Relaxed structures: amorphous C65B35 at 2.121 g/cm³

A learned potential made each cell by melting and quenching, and DFT then relaxed it at 0 K.

A cell of the glass, at a fixed density (B34C64), relaxed in r2SCAN+rVV10:
98
Lattice="9.6175 0 0 0 9.6175 0 0 0 9.6175" pbc="T T T"
C 3.658 4.507 0.012
B 4.255 1.721 0.114
C 9.418 4.658 0.232
B 0.625 6.012 0.251
B 6.508 0.68 0.413
C 0.121 3.339 0.56
C 1.528 2.954 0.726
B 9.236 8.736 0.748
C 7.83 1.443 0.934
C 2.042 6.356 0.979
C 5.133 0.74 1.151
C 4.359 4.523 1.322
C 8.355 0.12 1.508
B 4.28 9.213 1.588
C 4.514 2.055 1.693
B 5.345 3.379 1.682
B 2.036 7.822 1.773
B 1.816 2.129 2.002
C 0.575 8.283 1.999
C 7.72 2.374 2.103
C 6.787 3.479 2.191
C 2.522 5.748 2.256
C 3.344 8.45 2.338
B 0.09 0.136 2.364
C 3.875 5.263 2.36
C 9.295 7.119 2.435
C 7.919 7.273 2.427
B 7.497 8.747 2.378
C 3.257 1.969 2.519
B 7.449 4.775 2.74
C 7.001 6.226 2.832
C 0.672 1.488 2.908
B 8.936 2.305 3.137
B 0.206 5.84 3.177
C 1.724 5.647 3.412
C 5.793 6.582 3.436
C 6.368 9.026 3.368
C 8.799 4.731 3.452
B 7.017 1.976 3.576
C 5.456 7.953 3.621
B 4.579 5.622 3.692
B 3.908 8.246 3.803
C 6.072 0.695 3.91
C 3.097 1.868 3.878
B 1.665 1.169 4.112
C 8.948 3.692 4.377
C 8.015 2.532 4.565
C 2.278 5.279 4.661
C 4.986 0.709 4.794
C 4.142 1.889 4.89
C 3.74 5.394 4.995
C 1.327 0.068 5.08
C 0.194 8.94 5.169
C 3.454 8.132 5.349
C 0.266 3.734 5.511
C 8.893 8.173 5.607
B 1.431 4.719 5.796
B 4.368 9.311 5.828
B 8.443 1.861 5.88
C 4.382 2.684 5.978
B 4.294 4.234 6.042
B 3.821 6.73 5.95
B 2.167 8.84 6.047
C 0.014 2.699 6.397
C 7.759 0.726 6.653
B 8.092 8.837 6.682
B 4.771 1.843 7.242
C 1.989 4.846 7.237
C 4.413 0.259 7.33
C 4.692 4.872 7.387
C 4.295 6.327 7.416
C 1.765 8.818 7.623
C 6.919 1.06 7.665
B 0.763 2.616 7.698
C 2.6 6.151 7.828
B 1.494 7.273 7.897
B 5.43 7.358 7.937
C 5.326 8.919 8.027
B 3.003 0.04 8.119
C 1.761 3.797 8.102
C 7.029 7.116 8.124
B 6.459 2.434 8.204
C 7.646 8.415 8.309
B 0.463 9.525 8.271
B 8.245 6.128 8.357
C 4.557 4.07 8.495
C 4.954 2.664 8.588
C 0.055 6.942 8.614
C 6.594 9.502 8.594
B 7.812 3.269 8.74
C 0.395 1.436 8.769
C 9.107 8.379 8.865
C 8.282 4.716 8.971
C 2.885 1.054 9.279
C 2.361 3.775 9.416
B 2.846 5.855 9.365
C 8.847 2.253 9.543
C 1.666 1.603 9.563

A cell of the glass, at a fixed density (B36C66), relaxed in r2SCAN+rVV10:
102
Lattice="9.7445 0 0 0 9.7445 0 0 0 9.7445" pbc="T T T"
B 8.828 1.266 0.06
C 3.542 9.519 0.061
B 2.049 0.21 0.275
B 5.574 3.351 0.672
B 2.905 5.338 0.686
C 1.431 5.026 0.832
C 5.826 1.847 1.008
C 4.685 7.396 0.969
C 7.259 8.588 1.04
C 4.054 8.744 1.094
C 8.068 5.241 1.288
B 6.307 7.367 1.319
C 1.25 9.368 1.436
C 8.692 1.049 1.706
C 3.699 6.303 1.726
C 1.319 8.01 1.789
C 6.718 5.134 1.895
C 5.562 4.304 1.962
C 0.839 4.53 2.056
B 8.084 9.317 2.087
B 0.439 0.773 2.167
B 9.041 4.489 2.213
C 5.497 1.658 2.352
C 7.08 6.383 2.381
B 2.514 7.209 2.387
B 2.366 0.262 2.544
C 3.807 9.225 2.489
B 4.253 5.146 2.569
C 0.697 7.263 2.785
B 8.374 1.956 2.939
B 5.4 3.06 3.037
B 4.86 0.462 3.146
B 0.976 5.801 3.095
C 1.5 1.263 3.175
C 8.553 3.555 3.296
B 1.108 3.734 3.404
C 3.232 8.187 3.355
C 8.103 8.641 3.508
B 7.67 7.125 3.668
C 3.739 4.494 3.942
B 9.5 7.906 3.884
C 1.371 2.35 4.095
C 4.587 3.409 4.283
C 8.009 1.369 4.358
C 1.212 5.047 4.437
C 8.221 3.749 4.621
C 5.013 0.192 4.669
C 3.402 8.033 4.719
B 7.868 9.618 4.732
C 2.563 4.645 4.808
C 8.109 6.506 5.035
C 4.62 8.617 5.206
C 7.965 2.413 5.264
C 9.717 7.698 5.363
C 1.52 2.353 5.491
B 0.197 4.596 5.526
C 8.369 5.058 5.466
B 4.552 2.556 5.553
C 5.202 1.148 5.695
B 2.55 7.33 5.831
C 1.062 7.304 6.128
B 2.466 3.884 6.231
C 8.443 7.629 6.173
C 7.772 9.014 6.227
C 5.245 8.053 6.312
C 0.862 3.497 6.455
B 2.508 1.829 6.565
B 7.852 2.132 6.754
C 3.668 3.042 6.821
B 7.809 4.739 6.873
C 5.671 0.715 6.989
C 3.327 6.733 6.997
C 4.724 6.912 7.007
B 6.235 8.948 7.123
B 7.708 0.491 7.324
C 0.54 6.902 7.427
C 8.904 7.063 7.491
B 9.652 2.878 7.682
C 8.098 3.436 7.669
C 2.508 1.069 7.873
C 6.97 5.615 7.923
B 4.671 2.811 8.002
C 5.523 6.106 7.961
C 2.682 6.086 8.124
C 5.197 1.353 8.231
B 6.951 4.106 8.446
C 1.278 6.226 8.421
B 3.817 0.572 8.561
C 8.072 6.515 8.568
C 6.156 8.48 8.65
C 4.784 5.148 8.695
C 0.239 1.815 8.813
C 7.694 0.621 8.947
C 1.488 1.144 8.87
C 5.423 3.868 8.954
C 3.453 5.363 9.034
B 5.48 7.232 9.337
B 6.207 1.185 9.421
B 7.239 7.53 9.499
C 6.985 9.219 9.528
C 0.632 5.644 9.581
B 8.824 5.774 9.738

A cell of the glass, at a fixed density (B34C64), relaxed in r2SCAN+rVV10:
98
Lattice="9.6175 0 0 0 9.6175 0 0 0 9.6175" pbc="T T T"
B 8.453 3.337 0.049
C 8.181 8.745 0.234
C 3.35 1.677 0.333
B 6.697 8.213 0.332
C 4.728 0.984 0.475
C 3.066 4.534 0.453
B 0.252 5.946 0.507
C 2.718 7.593 0.472
B 5.116 8.971 0.619
B 4.277 5.443 0.741
C 4.171 7.702 0.684
C 7.172 2.74 0.806
C 8.869 4.66 0.821
C 1.217 2.883 1.16
B 2.188 1.621 1.44
C 0.345 7.289 1.446
C 6.711 4.016 1.535
B 9.298 8.656 1.475
B 2.471 3.778 1.66
C 7.739 4.959 1.67
B 1.851 7.336 1.727
B 0.288 3.908 1.83
C 7.454 1.859 2.019
B 5.102 0.776 2.083
C 0.258 0.332 2.163
C 5.499 4.048 2.192
C 4.894 5.399 2.17
B 4.514 7.815 2.373
C 1.718 0.506 2.573
B 8.884 1.427 2.592
C 5.537 6.573 2.671
C 6.306 1.595 2.849
B 5.035 2.746 2.783
C 7.831 5.705 2.925
C 2.831 7.368 2.925
B 2.772 8.962 2.875
C 4.292 9.35 2.954
C 2.771 3.756 3.177
C 0.442 4.582 3.213
B 3.918 6.349 3.442
C 6.759 6.437 3.434
C 3.754 2.805 3.598
C 9.045 5.432 3.732
C 1.674 4.386 3.909
B 1.979 1.35 4.036
C 9.13 1.788 4.123
B 4.374 0.474 4.308
C 6.582 1.305 4.29
C 3.409 1.754 4.65
C 0.725 1.711 4.809
B 7.874 1.798 4.974
C 4.168 6.033 4.961
B 6.733 6.617 4.951
C 5.659 0.638 5.058
C 9.138 5.865 5.094
C 1.866 5.037 5.156
C 5.379 6.42 5.638
C 3.145 5.435 5.716
C 0.695 5.527 5.84
C 8.036 6.474 5.774
B 3.486 2.177 6.23
B 0.883 1.935 6.342
C 5.786 0.592 6.471
C 7.969 1.849 6.512
C 5.467 6.5 7.031
C 6.952 1.174 7.124
C 2.296 1.652 7.078
B 3.214 5.566 7.231
C 0.743 5.711 7.24
C 8.069 6.757 7.157
C 2.311 0.181 7.302
C 9.258 2.117 7.267
C 4.463 2.896 7.309
C 3.521 9.086 7.277
C 4.86 0.094 7.38
B 3.384 7.674 7.802
C 1.019 9.339 7.842
C 4.338 6.406 7.894
B 6.733 6.776 7.853
C 1.903 5.272 7.953
B 9.305 6.506 7.982
B 9.437 0.631 8.064
C 5.117 2.922 8.42
C 6.952 0.862 8.549
B 2.368 2.08 8.634
C 9.422 2.724 8.608
C 0.937 8.14 8.567
B 2.188 3.945 8.737
B 5.525 0.276 8.801
C 2.235 7.557 8.788
C 8.206 0.229 8.942
C 1.104 2.815 9.241
B 3.675 3.162 9.183
C 6.279 6.912 9.293
B 6.084 2.032 9.388
C 4.854 6.56 9.412
B 1.85 5.615 9.503
B 9.426 7.669 9.49

A cell of the glass, at a fixed density (B36C66), relaxed in r2SCAN+rVV10:
102
Lattice="9.7445 0 0 0 9.7445 0 0 0 9.7445" pbc="T T T"
C 2.28 3.461 0.071
C 7.13 2.993 0.2
B 3.638 7.261 0.175
B 7.433 9.531 0.215
C 0.153 8.864 0.264
C 8.046 5.894 0.364
B 1.174 7.663 0.388
B 9.64 1.955 0.488
B 9.627 5.536 0.571
C 3.595 5.773 0.619
C 4.623 8.376 0.821
C 8.234 2.407 1.035
C 2.27 0.259 1.113
B 2.201 2.876 1.5
C 0.991 6.428 1.474
B 2.36 5.654 1.628
B 9.126 8.873 1.645
B 3.414 9.143 1.634
C 0.741 2.224 1.745
B 4.615 5.273 1.673
B 7.216 5.8 1.765
C 7.709 9.571 1.768
B 5.704 7.792 1.852
B 9.326 3.156 1.973
B 7.759 1.331 2.121
B 1.679 1.105 2.22
C 5.727 6.259 2.211
C 4.266 4.136 2.736
C 6.863 8.665 2.685
C 2.962 3.326 2.813
C 9.127 7.834 2.759
C 0.366 6.721 2.91
C 2.735 4.846 2.979
C 7.776 5.029 2.993
C 9.038 4.18 3.052
C 3.27 8.603 3.085
C 7.931 7.759 3.416
C 7.564 1.779 3.574
C 9.365 5.494 3.617
C 2.167 1.177 3.68
B 5.41 6.051 3.787
C 5.103 4.087 3.94
C 2.055 8.478 3.867
B 6.271 9.437 3.917
C 2.865 2.361 3.981
B 8.206 3.143 3.966
B 2.68 5.991 4.013
C 4.153 7.97 4.008
C 1.46 7.112 4.074
B 6.711 4.55 4.159
C 1.971 0.056 4.542
C 7.044 0.866 4.5
C 3.993 6.602 4.493
B 7.869 6.58 4.524
C 5.183 8.725 4.685
C 6.487 5.974 4.942
C 9.283 5.815 5.147
C 3.569 2.517 5.208
C 4.584 3.556 5.196
C 7.787 3.721 5.33
B 0.777 6.809 5.481
B 4.998 6.661 5.671
C 2.325 0.147 5.922
C 7.253 0.973 5.936
C 8.827 4.603 5.902
C 5.594 8.064 5.868
B 3.263 1.414 6.318
B 7.683 2.443 6.252
C 5.241 4.141 6.348
C 5.805 5.5 6.262
C 1.47 7.457 6.761
C 6.659 8.299 6.797
C 2.12 8.807 6.861
C 7.31 9.607 6.868
C 9.412 3.981 7.022
C 8.561 2.81 7.481
C 6.435 5.888 7.489
C 4.002 1.323 7.668
C 5.45 3.7 7.667
B 1.013 4.114 7.725
C 6.942 7.176 7.768
C 1.816 6.771 7.956
B 8.313 0.042 8.065
B 9.15 1.504 8.122
C 2.736 8.934 8.143
B 5.034 2.343 8.278
C 1.818 5.338 8.254
C 3.781 0.147 8.434
B 7.438 3.38 8.377
C 6.331 4.716 8.353
C 1.38 2.963 8.785
C 0.703 1.642 8.892
C 2.483 7.687 8.933
B 7.858 7.234 9.044
C 8.578 8.663 9.14
C 6.067 2.005 9.418
B 2.789 4.847 9.396
C 6.215 0.604 9.531
B 0.931 4.512 9.456
B 4.854 9.526 9.521
B 1.196 0.326 9.724
B 7.087 4.57 9.671

A cell of the glass, at a fixed density (B34C64), relaxed in r2SCAN+rVV10:
98
Lattice="9.6175 0 0 0 9.6175 0 0 0 9.6175" pbc="T T T"
C 3.039 7.297 0.058
C 3.828 3.901 0.415
C 2.561 6.072 0.436
B 4.525 7.466 0.404
C 4.905 8.919 0.378
B 4.947 1.614 0.525
C 5.269 3.115 0.521
C 9.526 8.018 0.506
B 1.386 8.488 0.574
B 3.129 2.53 0.805
C 6.243 5.711 0.846
C 4.948 6.118 0.845
C 5.576 0.263 1.114
C 3.667 5.255 1.147
C 9.476 1.791 1.234
C 7.64 3.757 1.176
B 8.287 8.467 1.214
B 1.311 1.237 1.609
B 9.008 3.197 1.726
C 6.173 3.377 1.668
C 1.902 9.359 1.703
C 6.748 4.792 1.865
C 2.369 2.28 2.168
C 7.439 8.65 2.44
C 6.343 9.476 2.351
C 2.928 9.312 2.644
B 3.4 5.339 2.77
B 9.518 1.904 2.859
B 3.151 1.213 3.015
B 5.936 2.566 3.024
B 1.735 3.491 2.997
C 0.167 3.522 3.059
C 7.294 5.131 3.169
C 3.686 8.185 3.303
B 8.239 7.818 3.496
C 8.124 6.231 3.573
C 3.458 6.702 3.568
C 5.641 0.202 3.701
C 4.919 1.536 3.716
C 7.153 2.727 3.939
C 7.686 4.007 3.915
C 2.684 4.407 3.857
C 4.872 8.549 3.984
B 0.327 1.059 4.256
C 9.098 4.202 4.318
C 9.212 5.676 4.287
C 9.595 8.095 4.305
C 3.74 1.721 4.512
B 2.501 5.902 4.482
C 0.728 9.224 4.537
C 7.71 1.651 4.682
B 6.871 0.371 4.76
B 4.546 6.231 4.808
B 0.508 6.753 4.824
C 5.355 7.539 4.86
B 3.128 3.247 5.043
C 1.992 9.1 5.229
C 0.736 2.029 5.366
B 3.128 0.582 5.465
C 8.75 1.904 5.75
B 9.271 3.41 5.659
C 1.807 6.665 5.803
C 6.368 7.758 5.827
C 7.145 8.952 5.801
C 1.617 2.94 5.855
C 4.83 5.11 5.923
C 4.194 3.851 6.143
C 2.213 8.013 6.111
C 5.79 5.585 6.936
C 6.514 6.807 6.876
C 3.31 0.513 6.974
B 1.21 3.913 7.02
B 1.49 5.713 7.02
B 7.994 9.34 7.009
C 8.525 1.203 7.059
C 9.03 4.039 7.075
C 9.593 5.29 7.232
C 4.36 3.111 7.445
B 2.636 8.82 7.438
B 3.749 1.699 7.851
C 2.097 4.475 8.099
C 8.418 3.402 8.21
C 6.026 4.965 8.202
B 7.227 7.082 8.213
C 8.511 1.953 8.264
C 0.311 6.141 8.291
C 8.032 8.442 8.287
B 3.421 3.887 8.477
B 5.3 3.681 8.614
B 9.193 7.382 8.775
B 1.54 5.534 9.025
C 2.455 8.497 8.991
C 6.991 5.704 9.125
B 7.806 4.282 9.316
C 3.545 1.423 9.403
B 3.555 9.534 9.422
C 8.461 9.222 9.501
B 8.759 1.107 9.592
